Relaxed surfaces of ZnMgSc6Ti8N16 (Pmm2)

Miller indices refer to the conventional cell with roughly a = 6.1 Å, b = 8.7 Å, c = 6.2 Å. A slab's termination, or an adsorbate's site, needn't be the most stable one. Unless it was free, the lattice is the bulk crystal's, which may come from another functional.

A (010) slab (2 Mg, 32 N, 12 Sc, 16 Ti and 2 Zn atoms), relaxed in r2SCAN with the first 32 atoms held:
64
Lattice="6.0963 0 0 0 6.1746 0 0 0 30.0627" pbc="T T F"
Sc 1.522 1.533 11.793
Sc 4.574 1.533 11.793
N 0 3.138 11.792
N 3.048 3.136 11.791
Ti 1.525 4.61 11.778
Ti 4.572 4.61 11.778
N 0 6.086 11.8
N 3.048 6.087 11.781
Zn 0 0.064 13.954
N 1.546 1.653 13.954
N 4.55 1.653 13.954
Ti 3.048 3.092 13.954
Ti 0 3.151 13.954
N 1.536 4.56 13.954
N 4.56 4.56 13.954
Sc 3.048 6.142 13.954
Sc 1.522 1.533 16.116
Sc 4.574 1.533 16.116
N 0 3.138 16.117
N 3.048 3.136 16.117
Ti 1.525 4.61 16.13
Ti 4.572 4.61 16.13
N 0 6.086 16.109
N 3.048 6.087 16.127
Mg 3.048 0.005 18.283
N 1.519 1.63 18.283
N 4.578 1.63 18.283
Ti 0 3.099 18.283
Ti 3.048 3.118 18.283
N 1.526 4.579 18.283
N 4.57 4.579 18.283
Sc 0 6.161 18.283
N 0 6.09 7.438
N 3.048 6.075 7.429
Sc 1.53 1.547 7.464
Sc 4.567 1.547 7.464
N 0 3.17 7.492
N 3.048 3.165 7.482
Ti 1.539 4.626 7.65
Ti 4.558 4.626 7.65
Sc 0 0.02 9.638
Mg 3.048 0.038 9.635
N 1.522 1.621 9.58
N 4.574 1.621 9.58
N 1.53 4.599 9.616
N 4.566 4.599 9.616
Ti 0 3.093 9.668
Ti 3.048 3.106 9.66
Sc 1.519 1.503 20.443
Sc 4.577 1.503 20.443
Ti 1.525 4.626 20.41
Ti 4.571 4.626 20.41
N 0 6.095 20.442
N 0 3.127 20.474
N 3.048 3.119 20.464
N 3.048 6.093 20.507
Ti 3.048 3.069 22.448
Ti 0 3.162 22.45
Zn 0 0.066 22.56
N 1.548 1.682 22.649
N 4.548 1.682 22.649
N 1.531 4.548 22.569
N 4.565 4.548 22.569
Sc 3.048 6.153 22.658

A (010) slab (2 Mg, 32 N, 12 Sc, 16 Ti and 2 Zn atoms), relaxed in r2SCAN with the first 32 atoms held:
64
Lattice="6.0963 0 0 0 6.1746 0 0 0 30.0637" pbc="T T F"
Zn 0 0.064 11.779
N 1.546 1.653 11.779
N 4.55 1.653 11.779
Ti 3.048 3.092 11.779
Ti 0 3.151 11.779
N 1.536 4.56 11.779
N 4.56 4.56 11.779
Sc 3.048 6.142 11.779
Sc 1.522 1.533 13.941
Sc 4.574 1.533 13.941
N 0 3.138 13.942
N 3.048 3.136 13.943
N 0 6.086 13.934
Ti 1.525 4.61 13.955
Ti 4.572 4.61 13.955
N 3.048 6.087 13.952
Mg 3.048 0.005 16.109
N 1.519 1.63 16.109
N 4.578 1.63 16.109
Ti 0 3.099 16.109
Ti 3.048 3.118 16.109
N 1.526 4.579 16.109
N 4.57 4.579 16.109
Sc 0 6.161 16.109
Sc 1.522 1.533 18.276
Sc 4.574 1.533 18.276
N 0 3.138 18.275
N 3.048 3.136 18.275
Ti 1.525 4.61 18.262
Ti 4.572 4.61 18.262
N 0 6.086 18.283
N 3.048 6.087 18.265
Mg 3.048 0.013 7.448
N 1.511 1.666 7.42
N 4.585 1.666 7.42
Sc 0 6.165 7.411
N 1.522 4.552 7.488
N 4.574 4.552 7.488
Ti 0 3.086 7.625
Ti 3.048 3.119 7.613
Sc 1.525 1.5 9.629
Sc 4.571 1.5 9.629
N 0 3.124 9.603
N 3.048 3.123 9.591
Ti 1.526 4.631 9.644
Ti 4.571 4.631 9.644
N 0 6.092 9.552
N 3.048 6.096 9.608
Sc 3.048 0.014 20.415
Zn 0 0.112 20.442
Ti 0 3.129 20.394
Ti 3.048 3.094 20.382
N 1.533 4.584 20.441
N 4.563 4.584 20.441
N 1.541 1.642 20.484
N 4.556 1.642 20.484
Ti 1.509 4.635 22.4
Ti 4.587 4.635 22.4
Sc 1.518 1.555 22.592
Sc 4.578 1.555 22.592
N 0 3.174 22.568
N 3.048 3.18 22.568
N 3.048 6.098 22.611
N 0 6.087 22.653

A (101) slab (3 Mg, 48 N, 18 Sc, 24 Ti and 3 Zn atoms), relaxed in r2SCAN with the first 32 atoms held:
96
Lattice="8.6585 0 0 0 8.677 0 0 0 25.9001" pbc="T T F"
Sc 2.161 2.123 11.845
Sc 6.497 2.123 11.845
N 2.154 4.346 11.788
Sc 4.329 4.293 11.841
N 6.504 4.346 11.788
N 0 6.511 11.809
Ti 2.176 6.467 11.837
N 4.329 6.491 11.816
Ti 6.483 6.467 11.837
N 0 2.021 11.912
N 4.329 2.056 11.915
Zn 0 4.238 11.895
Ti 0 8.618 11.854
N 2.163 8.587 11.885
Ti 4.329 8.6 11.872
N 6.495 8.587 11.885
Ti 4.329 2.078 14.028
Sc 2.161 4.262 14.011
Sc 6.497 4.262 14.011
Sc 0 6.448 13.997
Mg 4.329 6.421 14.023
N 2.173 6.487 13.958
N 6.486 6.487 13.958
N 0 8.636 13.961
Ti 2.176 8.608 14.005
N 4.329 8.629 13.982
Ti 6.483 8.608 14.005
Ti 0 2.041 14.064
N 2.163 2.05 14.055
N 6.496 2.05 14.055
N 0 4.193 14.112
N 4.329 4.19 14.077
N 2.15 0.097 7.435
N 6.509 0.097 7.435
Sc 4.329 0.028 7.496
Zn 0 0.073 7.531
N 4.329 2.242 7.495
N 0 2.292 7.538
N 2.167 4.266 7.543
N 6.492 4.266 7.543
N 4.329 6.409 7.513
Sc 2.132 6.486 7.486
Sc 6.526 6.486 7.486
N 0 6.328 7.563
Ti 2.167 2.192 7.663
Ti 6.491 2.192 7.663
Ti 0 4.304 7.68
Ti 4.329 4.301 7.687
N 2.174 2.188 9.593
N 6.485 2.188 9.593
N 0 4.353 9.635
Sc 0 2.137 9.722
Mg 4.329 2.109 9.708
N 4.329 4.335 9.655
Ti 2.188 4.376 9.685
Ti 6.47 4.376 9.685
N 2.163 6.446 9.657
N 6.496 6.446 9.657
Ti 0 6.462 9.714
Ti 4.329 6.482 9.676
Sc 2.158 8.61 9.673
N 4.329 8.594 9.675
Sc 6.501 8.61 9.673
N 0 8.591 9.769
Sc 2.163 6.438 16.138
Sc 6.495 6.438 16.138
N 0 2.108 16.204
Ti 2.201 2.064 16.171
N 4.329 2.09 16.165
Ti 6.457 2.064 16.171
Ti 0 4.174 16.196
N 2.16 4.197 16.22
Ti 4.329 4.159 16.192
N 6.499 4.197 16.22
N 2.148 8.628 16.19
Sc 4.329 8.619 16.182
N 6.51 8.628 16.19
N 0 6.318 16.292
N 4.329 6.362 16.277
Zn 0 8.591 16.32
Ti 2.212 4.214 18.182
Ti 6.447 4.214 18.182
Ti 0 6.341 18.225
Ti 4.329 6.372 18.212
N 2.174 2.137 18.334
N 6.485 2.137 18.334
N 0 4.273 18.325
N 4.329 4.283 18.317
N 2.163 6.305 18.347
N 6.496 6.305 18.347
Sc 0 2.084 18.356
Mg 4.329 2.067 18.386
N 4.329 8.41 18.428
Sc 2.159 8.552 18.366
Sc 6.499 8.552 18.366
N 0 8.445 18.529
